Relaxed structures from a DFT study of a free-standing (101) film of 2 cation layers cut from rutile (P42/mnm) GeO2; bare

They can include metastable forms, forms that only their symmetry keeps from distorting, and reference structures, such as a clean host or a free molecule. Many lattices were held, and may come from another functional. Learned potentials proposed many of the starting structures, and made any amorphous part.

A film (4 Ge and 8 O atoms), relaxed in r2SCAN+rVV10:
12
Lattice="4.4042 0 0 0 5.2593 0 0 0 18.1" pbc="T T F"
O 3.176 0.723 6.977
O 3.432 3.352 6.977
Ge 3.819 1.987 7.976
Ge 2.79 4.617 7.977
O 1.05 1.651 8.497
O 1.155 4.28 8.497
O 3.252 2.491 9.603
O 3.357 5.121 9.603
Ge 1.617 2.154 10.124
Ge 0.588 4.784 10.124
O 1.23 0.789 11.123
O 0.974 3.418 11.123
